Relaxed crystal structures

Ba4TlSn3 (Pmm2), relaxed in r2SCAN:
{"group": "Pmm2", "cell": {"a": 4.791, "b": 5.287, "c": 12.802}, "sites": [["Ba", "1a", 0, 0, 0], ["Ba", "1b", 0, 0.5, 0.4958], ["Ba", "1c", 0.5, 0, 0.2697], ["Ba", "1d", 0.5, 0.5, 0.7689], ["Tl", "1a", 0, 0, 0.7095], ["Sn", "1b", 0, 0.5, 0.2038], ["Sn", "1c", 0.5, 0, 0.5609], ["Sn", "1d", 0.5, 0.5, 0.0627]]}

BaSn3 (P63/mmc), relaxed in PBEsol:
{"group": "P6_3/mmc", "cell": {"a": 7.241, "c": 5.358}, "sites": [["Ba", "2d", "1/3", "2/3", 0.75], ["Sn", "6h", 0.1423, 0.2846, 0.25]]}

BaTl (Pm-3m), relaxed in r2SCAN:
{"group": "Pm-3m", "cell": {"a": 4.292}, "sites": [["Ba", "1a", 0, 0, 0], ["Tl", "1b", 0.5, 0.5, 0.5]]}

BaTlSn (P3m1), relaxed in r2SCAN:
{"group": "P3m1", "cell": {"a": 4.925, "c": 5.164}, "sites": [["Ba", "1a", 0, 0, 0], ["Tl", "1b", "1/3", "2/3", 0.5938], ["Sn", "1c", "2/3", "1/3", 0.43]]}

Ba2TlSn (P4/mmm), relaxed in r2SCAN:
{"group": "P4/mmm", "cell": {"a": 4.288, "c": 8.38}, "sites": [["Ba", "2h", 0.5, 0.5, 0.2409], ["Sn", "1a", 0, 0, 0], ["Tl", "1b", 0, 0, 0.5]]}

Ba2Tl3Sn (P3m1), relaxed in r2SCAN:
{"group": "P3m1", "cell": {"a": 5.041, "c": 9.906}, "sites": [["Ba", "1a", 0, 0, 0.253], ["Ba", "1a", 0, 0, 0.7528], ["Sn", "1b", "1/3", "2/3", 0.4645], ["Tl", "1b", "1/3", "2/3", 0.0361], ["Tl", "1c", "2/3", "1/3", 0.5602], ["Tl", "1c", "2/3", "1/3", 0.9657]]}
